Relaxed point defects in Ga3AlP4 (I-42m)

Each is one defect in a periodic cell, named by the atoms that it adds and removes. Nearby atoms may have rearranged, and its site needn't be the most stable one. Unless it was free, the lattice is the bulk crystal's, which may come from another functional.

Hf in place of one Ga atom (Al6Ga17HfP24, charge +1), relaxed in HSE06:
48
Lattice="2.7296 -8.1887 -5.459 2.7296 8.1887 -5.459 8.1887 -2.7296 5.459" pbc="T T T"
Ga 5.457 -2.744 -8.189
Hf 5.462 2.723 -8.166
P 6.837 -4.096 -6.84
P 4.098 -1.362 -6.837
P 9.554 -1.384 -6.833
P 6.912 1.285 -6.752
P 4.017 4.166 -6.752
Al 5.487 -5.471 -5.493
Ga 8.184 -2.737 -5.464
Al 5.446 -0.034 -5.425
P 4.153 -4.029 -4.158
P 12.22 -1.435 -4.159
P 6.826 -6.823 -4.106
P 9.54 -4.108 -4.109
P 6.839 -1.37 -4.086
P 4.101 1.365 -4.093
P 9.569 1.35 -4.084
P 6.834 4.092 -4.096
P 4.085 6.822 -4.089
Ga 5.496 -8.225 -2.766
Ga 8.184 -5.463 -2.738
Ga 10.873 -2.765 -2.715
Ga 5.491 -2.699 -2.694
Ga 2.734 0.005 -2.729
Ga 8.188 0.006 -2.721
Ga 5.471 2.729 -2.734
P 9.544 -6.824 -1.372
P 6.837 -4.097 -1.364
P 4.092 -1.357 -1.36
P 9.547 -1.368 -1.365
P 1.364 1.368 -1.374
P 6.825 1.366 -1.368
P 9.539 4.092 -1.373
Al 8.164 -8.178 -0.035
Ga 5.507 -5.437 0.036
Ga 10.89 -5.424 -0.041
Al 2.751 -2.703 0.032
Al 8.185 -2.721 0.005
Ga 0.027 -0.036 -0.044
Ga 5.466 0.005 -0.005
Ga 10.874 -0.028 0.043
Al 8.186 2.722 -0.001
P 9.559 -4.081 1.358
P 6.819 -1.362 1.36
P 9.535 1.363 1.376
Ga 8.167 -5.422 2.697
Ga 5.465 -2.726 2.723
Ga 8.175 -0.003 2.73

Hf in place of one Ga atom (Al6Ga17HfP24, atomic moments summing to 0.5 μB), loosely relaxed in HSE06:
48
Lattice="2.7296 -8.1887 -5.459 2.7296 8.1887 -5.459 8.1887 -2.7296 5.459" pbc="T T T"
Ga 5.46 -2.738 -8.197
P 9.555 -1.385 -6.852
P 6.848 -4.096 -6.848
P 4.1 -1.356 -6.841
P 6.894 1.323 -6.779
P 4.052 4.141 -6.778
Al 5.492 -5.457 -5.487
Ga 8.193 -2.732 -5.464
Al 5.469 -0.005 -5.453
P 4.186 -4.014 -4.159
P 12.193 -1.453 -4.177
P 6.822 -6.829 -4.105
P 9.532 -4.118 -4.098
P 6.851 -1.349 -4.096
P 4.112 1.371 -4.104
P 9.595 1.364 -4.088
P 6.838 4.092 -4.114
P 4.094 6.823 -4.095
Hf 2.729 -5.473 -2.785
Ga 5.476 -8.209 -2.738
Ga 8.178 -5.473 -2.73
Ga 10.876 -2.76 -2.727
Ga 5.506 -2.691 -2.717
Ga 2.742 0.019 -2.73
Ga 8.209 0.017 -2.734
Ga 5.482 2.734 -2.746
P 9.553 -6.824 -1.359
P 6.835 -4.096 -1.363
P 4.095 -1.36 -1.368
P 9.554 -1.358 -1.362
P 1.363 1.372 -1.366
P 6.829 1.364 -1.371
P 9.541 4.095 -1.388
Al 8.163 -8.191 -0.034
Ga 5.501 -5.46 0.024
Ga 10.915 -5.427 -0.023
Al 2.737 -2.717 0.014
Al 8.197 -2.726 0.001
Ga 5.46 0.003 -0.005
Ga 10.903 0.003 0.026
Al 8.184 2.733 -0.007
P 9.567 -4.079 1.365
P 6.825 -1.366 1.354
P 9.529 1.365 1.369
Ga 8.193 -5.435 2.731
Ga 5.462 -2.732 2.718
Ga 8.176 0 2.734
Ga 8.202 -2.764 5.426

Hf in place of one Ga atom (Al6Ga17HfP24, charge -1, atomic moments summing to 1 μB), relaxed in HSE06:
48
Lattice="2.7296 -8.1887 -5.459 2.7296 8.1887 -5.459 8.1887 -2.7296 5.459" pbc="T T T"
Ga 5.457 -2.719 -8.194
Ga 8.189 0 -8.177
Hf 5.45 2.682 -8.228
P 6.842 -4.097 -6.857
P 9.546 -1.383 -6.858
P 4.105 -1.329 -6.848
P 6.893 1.318 -6.739
P 4.077 4.13 -6.748
Al 5.477 -5.441 -5.48
Ga 2.745 -2.683 -5.483
Ga 8.187 -2.732 -5.467
Al 5.478 -0.006 -5.43
Ga 8.236 2.714 -5.423
Ga 2.72 2.751 -5.42
Al 5.454 5.473 -5.429
P 4.155 -4.025 -4.171
P 12.177 -1.456 -4.211
P 6.808 -6.826 -4.106
P 9.527 -4.114 -4.099
P 6.844 -1.37 -4.077
P 4.1 1.359 -4.091
P 9.596 1.355 -4.074
P 6.843 4.09 -4.108
P 4.091 6.84 -4.09
Ga 8.17 -5.471 -2.731
Ga 5.476 -2.721 -2.722
Ga 10.883 -2.741 -2.738
Ga 2.73 0.008 -2.726
Ga 8.211 0.005 -2.723
Ga 5.479 2.732 -2.749
Ga 8.189 5.444 -2.728
P 9.541 -6.812 -1.355
P 6.828 -4.098 -1.358
P 4.087 -1.367 -1.36
P 1.361 1.367 -1.365
P 6.826 1.361 -1.368
P 9.541 4.067 -1.393
P 9.559 -1.363 -1.347
Al 8.151 -8.189 -0.038
Al 8.191 -2.731 0.008
Ga 5.45 0.002 0
Al 8.181 2.727 0.003
Ga 10.913 5.419 -0.04
P 9.555 -4.089 1.366
P 6.817 -1.366 1.363
P 9.52 1.367 1.39
Ga 8.163 0.004 2.748
Ga 8.218 -5.468 2.752

Hf in place of one Ga atom (Al6Ga17HfP24, charge -2, atomic moments summing to 0.5 μB), loosely relaxed in HSE06:
48
Lattice="2.7296 -8.1887 -5.459 2.7296 8.1887 -5.459 8.1887 -2.7296 5.459" pbc="T T T"
Ga 5.407 -2.745 -8.174
Hf 5.331 2.512 -8.104
P 6.8 -4.115 -6.853
P 9.473 -1.435 -6.873
P 4.087 -1.445 -6.77
P 6.973 1.238 -6.732
P 3.992 4.118 -6.716
Al 5.437 -5.463 -5.473
Al 5.428 -0.005 -5.495
Ga 8.172 -2.806 -5.41
Al 5.425 5.453 -5.443
P 12.239 -1.433 -4.387
P 6.817 -6.826 -4.114
P 4.085 -4.134 -4.076
P 6.792 -1.381 -4.087
P 9.588 1.298 -4.079
P 4.064 1.373 -4.133
P 6.813 4.052 -4.125
P 4.044 6.809 -4.102
P 9.627 -3.955 -4.014
Ga 5.466 -8.233 -2.784
Ga 8.234 -5.387 -2.834
Ga 2.748 0 -2.753
Ga 5.457 -2.758 -2.729
Ga 8.171 -0.048 -2.728
Ga 5.439 2.697 -2.736
Ga 10.92 2.69 -2.735
Ga 8.153 5.417 -2.726
Ga 11.601 -2.063 -2.122
P 9.472 -6.808 -1.39
P 6.834 -4.121 -1.375
P 4.071 -1.394 -1.364
P 1.36 1.34 -1.406
P 6.824 1.343 -1.377
P 9.505 4.009 -1.411
P 9.498 -1.33 -1.293
Al 8.117 -8.225 -0.111
Ga 5.533 -5.494 0.025
Ga 10.899 -5.527 0.011
Al 8.174 -2.748 0.006
Ga 5.444 -0.009 -0.016
Ga 10.784 0.065 0.095
Al 8.062 2.789 0.053
P 9.546 -4.119 1.369
P 6.784 -1.398 1.371
P 9.418 1.41 1.424
Ga 8.115 -0.009 2.762
Ga 8.182 -2.812 5.335

Hf in place of one Ga atom (Al6Ga17HfP24, charge -3), loosely relaxed in HSE06:
48
Lattice="2.7296 -8.1887 -5.459 2.7296 8.1887 -5.459 8.1887 -2.7296 5.459" pbc="T T T"
Hf 5.07 2.311 -8.515
Ga 8.115 0.036 -8.187
Ga 5.45 -2.708 -8.144
P 9.461 -1.336 -6.88
P 6.835 -4.065 -6.783
P 6.763 1.416 -6.849
P 4.167 3.986 -6.833
P 4.097 -1.428 -6.721
Al 5.485 0.019 -5.478
Al 5.452 -5.435 -5.429
Ga 2.744 -2.823 -5.399
Ga 8.23 -2.702 -5.379
Ga 8.164 2.67 -5.412
Ga 2.723 2.817 -5.409
Al 5.432 5.4 -5.448
P 12.009 -1.719 -4.655
P 6.829 -6.804 -4.082
P 9.581 1.304 -4.083
P 4.118 1.377 -4.117
P 6.816 4.091 -4.077
P 4.093 6.803 -4.118
P 4.066 -4.181 -3.989
P 9.66 -3.929 -3.952
P 6.809 -1.346 -4.041
Ga 8.233 -5.38 -2.767
Ga 2.772 -0.005 -2.77
Ga 5.456 -2.754 -2.694
Ga 8.18 0.005 -2.666
Ga 10.977 2.614 -2.696
Ga 5.446 2.742 -2.698
Ga 8.142 5.456 -2.656
Ga 11.211 -2.361 -2.392
P 9.562 4.007 -1.456
P 9.523 -6.795 -1.383
P 1.428 1.364 -1.418
P 6.813 -4.127 -1.331
P 4.076 -1.375 -1.341
P 6.83 1.407 -1.313
P 9.455 -1.301 -1.204
Ga 0.115 -0.122 -0.169
Al 8.124 -8.149 -0.09
Ga 5.451 0.003 0.025
Al 8.155 -2.755 0.062
Al 8.168 2.833 0.078
P 9.559 -4.137 1.377
P 6.784 -1.386 1.414
P 9.509 1.41 1.416
Ga 8.161 0.006 2.758
